Relaxed structures from a DFT study of Co on Zr's site in ZrO2 (P21/c)

They can include metastable forms and reference structures, such as a clean host or a free molecule. Learned potentials proposed many of the starting structures, and made any amorphous part.

A periodic cell (CoO96Zr47, charge -1, net moment 4 μB), relaxed in r2SCAN:
144
Lattice="-4.2817 -10.4501 -5.2588 4.2817 -10.4501 5.2588 -11.1779 5.2251 5.2588" pbc="T T T"
Zr -3.407 -10.247 -3.761
O -4.967 -9.111 -2.732
O -4.491 -11.783 -2.483
O -4.47 -6.576 -2.512
O -2.629 -14.796 -1.813
O -7.787 -9.573 -1.81
O -2.631 -9.573 -1.817
O -2.622 -4.349 -1.82
Zr -6.06 -10.672 -1.514
Zr -6.042 -5.444 -1.53
Zr -3.822 -13.283 -1.101
Zr -8.97 -8.056 -1.1
Zr -3.812 -8.066 -1.104
O -2.09 -17.406 -0.811
O -7.251 -12.187 -0.805
O -2.093 -12.185 -0.812
O -12.392 -6.964 -0.817
O -7.237 -6.959 -0.813
O -2.086 -6.962 -0.811
O -0.258 -19.664 -0.107
O -5.393 -14.41 -0.117
O -0.243 -14.408 -0.119
O -10.54 -9.184 -0.118
O -5.391 -9.182 -0.108
O -0.244 -9.179 -0.121
O -10.542 -3.961 -0.119
O -0.241 -3.97 -0.118
O -5.376 -3.946 -0.125
O -4.924 -11.722 0.132
O -10.064 -6.495 0.116
O -4.911 -6.488 0.119
O -3.063 -13.937 0.817
O -8.215 -8.714 0.817
O -3.062 -8.717 0.82
O -13.376 -3.508 0.807
O -8.212 -3.491 0.814
O -3.047 -3.473 0.791
Zr -1.321 -18.102 1.092
Zr -6.505 -12.854 1.109
Zr -1.335 -12.84 1.104
Zr -11.652 -7.617 1.1
Zr -6.487 -7.614 1.106
Zr -1.33 -7.619 1.105
Zr -11.663 -2.397 1.089
Zr -6.484 -2.391 1.1
Zr -1.309 -2.355 1.09
Zr -4.239 -15.463 1.527
Zr 0.898 -15.46 1.521
Zr -9.411 -10.233 1.529
Zr -4.259 -10.231 1.534
Zr 0.913 -10.229 1.525
Zr -9.41 -5.005 1.525
Zr -4.24 -4.986 1.514
Zr 0.904 -4.996 1.522
Zr -4.254 0.221 1.53
O -2.512 -16.553 1.814
O -7.681 -11.328 1.818
O -2.526 -11.326 1.818
O -12.82 -6.098 1.816
O -7.679 -6.103 1.816
O -2.519 -6.096 1.807
O -7.679 -0.873 1.808
O -2.531 -0.874 1.824
O -5.821 -14.336 2.512
O -0.664 -14.325 2.51
O -10.982 -9.103 2.513
O -5.83 -9.104 2.518
O -0.655 -9.108 2.52
O -10.981 -3.879 2.508
O -5.825 -3.881 2.507
O -0.667 -3.872 2.51
O -5.831 1.35 2.511
O -5.347 -17.018 2.743
O -0.196 -11.786 2.749
O -10.496 -6.567 2.748
O -5.348 -6.565 2.75
O -0.197 -6.573 2.748
O -10.507 -1.341 2.746
O -5.356 -1.343 2.747
O -10.506 -11.785 2.752
O -5.356 -11.797 2.756
O -8.644 -14.795 3.44
O -3.493 -14.799 3.445
O -8.655 -9.571 3.444
O -3.499 -9.571 3.445
O 1.707 -9.563 3.433
O -8.653 -4.349 3.44
O -3.492 -4.337 3.429
O -8.663 0.89 3.44
Zr -6.932 -15.9 3.727
Zr -12.078 -10.673 3.733
Zr -6.942 -10.687 3.747
Zr -1.77 -10.669 3.736
Zr -6.927 -5.45 3.735
Zr -12.086 -5.444 3.725
Zr -1.768 -5.446 3.728
Zr -12.073 -0.222 3.736
Zr -6.945 -0.21 3.731
Zr 0.513 -13.258 4.146
Zr -9.899 -13.338 4.154
Zr -4.689 -13.286 4.157
Zr -9.841 -8.056 4.157
Zr -4.698 -8.06 4.162
Zr 0.487 -8.069 4.155
Zr -9.842 -2.832 4.151
Zr -4.695 -2.838 4.162
Zr -9.886 2.445 4.159
O -8.133 -12.194 4.445
O -2.959 -12.185 4.445
O 2.264 -12.16 4.418
O -2.965 -6.955 4.442
O -8.117 -1.735 4.436
O -8.117 -6.958 4.451
O -6.268 -9.189 5.148
O -1.111 -9.183 5.139
O -6.273 -3.963 5.136
O -10.942 -11.726 5.376
O -5.79 -11.727 5.38
O -0.623 -11.715 5.374
O -10.944 -6.494 5.374
O -5.792 -6.502 5.389
O -0.631 -6.495 5.374
O -10.936 -1.273 5.377
O -5.79 -1.271 5.379
O -10.856 3.877 5.466
O -9.096 -8.719 6.073
O -3.934 -8.717 6.066
O 1.205 -8.707 6.077
O -9.094 -3.483 6.063
O -3.945 -3.502 6.072
O -9.073 1.717 6.069
Zr -7.372 -7.602 6.393
Zr -2.212 -7.61 6.36
Zr -7.361 -2.395 6.373
Zr -5.129 -10.223 6.792
Zr -5.172 -5.011 6.82
O -8.552 -11.33 7.075
O -8.583 -6.115 7.062
O -3.412 -6.114 7.083
O -8.555 -0.881 7.08
O -6.707 -9.096 7.776
O -6.7 -3.852 7.757
O -6.276 -6.532 8.029
Co -7.937 -5.459 8.89

A periodic cell (CoO96Zr47, charge -2, net moment 3 μB), relaxed in r2SCAN:
144
Lattice="-4.2817 -10.4501 -5.2588 4.2817 -10.4501 5.2588 -11.1779 5.2251 5.2588" pbc="T T T"
Zr -3.402 -10.245 -3.761
O -4.968 -9.115 -2.726
O -4.489 -11.781 -2.495
O -4.472 -6.585 -2.516
O -2.63 -14.792 -1.815
O -7.792 -9.577 -1.8
O -2.629 -9.577 -1.815
O -2.639 -4.381 -1.808
Zr -6.059 -10.673 -1.519
Zr -6.036 -5.437 -1.533
Zr -3.825 -13.28 -1.111
Zr -8.969 -8.055 -1.1
Zr -3.812 -8.069 -1.105
O -2.085 -17.405 -0.809
O -7.249 -12.191 -0.81
O -2.096 -12.182 -0.814
O -12.377 -6.972 -0.824
O -7.234 -6.962 -0.818
O -2.082 -6.977 -0.817
O -0.228 -19.622 -0.076
O -5.396 -14.4 -0.123
O -0.247 -14.406 -0.121
O -10.539 -9.186 -0.117
O -5.398 -9.182 -0.108
O -0.236 -9.182 -0.117
O -10.536 -3.962 -0.119
O -5.392 -3.954 -0.113
O -0.24 -3.971 -0.12
O -4.924 -11.718 0.126
O -10.059 -6.495 0.12
O -4.907 -6.493 0.113
O -3.068 -13.935 0.812
O -8.219 -8.706 0.823
O -3.072 -8.716 0.821
O -13.348 -3.515 0.81
O -8.218 -3.484 0.822
O -3.064 -3.488 0.827
Zr -1.318 -18.1 1.09
Zr -6.504 -12.854 1.106
Zr -1.332 -12.84 1.105
Zr -11.653 -7.617 1.1
Zr -6.486 -7.615 1.101
Zr -1.329 -7.627 1.106
Zr -11.653 -2.396 1.095
Zr -6.482 -2.393 1.101
Zr -1.331 -2.346 1.056
Zr -4.238 -15.461 1.523
Zr 0.9 -15.456 1.524
Zr -9.412 -10.231 1.532
Zr -4.26 -10.233 1.534
Zr -9.408 -5.006 1.528
Zr -4.248 -4.997 1.518
Zr 0.9 -4.992 1.519
Zr -4.254 0.225 1.528
Zr 0.947 -10.236 1.568
O -2.511 -16.542 1.811
O -7.677 -11.32 1.813
O -2.539 -11.334 1.818
O -12.814 -6.098 1.816
O -7.672 -6.093 1.807
O -2.52 -6.101 1.807
O -7.677 -0.867 1.806
O -2.537 -0.868 1.833
O -5.816 -14.332 2.511
O -0.671 -14.335 2.501
O -10.98 -9.096 2.514
O -5.835 -9.104 2.516
O -0.713 -9.11 2.509
O -10.977 -3.88 2.513
O -5.828 -3.882 2.514
O -0.671 -3.875 2.507
O -5.831 1.351 2.513
O -5.337 -17.02 2.748
O -0.213 -11.796 2.746
O -5.348 -6.573 2.739
O -0.193 -6.575 2.741
O -10.501 -1.344 2.748
O -10.502 -11.771 2.757
O -5.358 -11.797 2.754
O -10.493 -6.564 2.751
O -5.358 -1.345 2.751
O -8.633 -14.797 3.446
O -8.657 -9.577 3.447
O 1.618 -9.565 3.442
O -8.653 -4.355 3.447
O -3.503 -4.355 3.445
O -8.664 0.888 3.44
O -3.494 -14.801 3.451
O -3.512 -9.584 3.451
Zr -6.926 -15.899 3.726
Zr -12.08 -10.673 3.737
Zr -6.938 -10.682 3.746
Zr -1.768 -10.667 3.731
Zr -6.923 -5.452 3.734
Zr -12.079 -5.444 3.736
Zr -1.764 -5.446 3.725
Zr -12.075 -0.223 3.736
Zr -6.945 -0.211 3.73
Zr 0.489 -8.091 4.141
Zr -9.888 2.452 4.146
Zr -9.885 -13.33 4.159
Zr -4.686 -13.284 4.158
Zr 0.532 -13.246 4.166
Zr -9.84 -8.053 4.163
Zr -4.698 -8.06 4.16
Zr -9.84 -2.835 4.16
Zr -4.693 -2.841 4.165
O -8.122 -12.193 4.445
O -2.961 -12.188 4.445
O -8.104 -6.975 4.429
O -2.959 -6.968 4.431
O -8.112 -1.736 4.435
O 2.207 -12.206 4.454
O -6.261 -9.193 5.146
O -1.117 -9.183 5.143
O -6.272 -3.962 5.138
O -10.933 -11.714 5.376
O -5.784 -11.725 5.38
O -0.637 -11.712 5.381
O -10.945 -6.501 5.376
O -5.785 -6.493 5.358
O -0.644 -6.476 5.379
O -10.935 -1.272 5.376
O -5.786 -1.27 5.382
O -10.854 3.893 5.441
O -9.094 -8.724 6.074
O -3.937 -8.706 6.073
O 1.199 -8.695 6.095
O -9.086 -3.476 6.069
O -3.942 -3.49 6.075
O -9.072 1.721 6.07
Zr -7.368 -7.586 6.396
Zr -2.206 -7.606 6.357
Zr -7.354 -2.394 6.379
Zr -5.13 -10.218 6.794
Zr -5.167 -5.02 6.819
O -8.563 -6.124 7.036
O -8.548 -11.334 7.073
O -3.38 -6.089 7.065
O -8.55 -0.875 7.078
O -6.721 -9.109 7.778
O -6.665 -3.831 7.757
O -6.162 -6.576 7.965
Co -7.821 -5.412 8.936
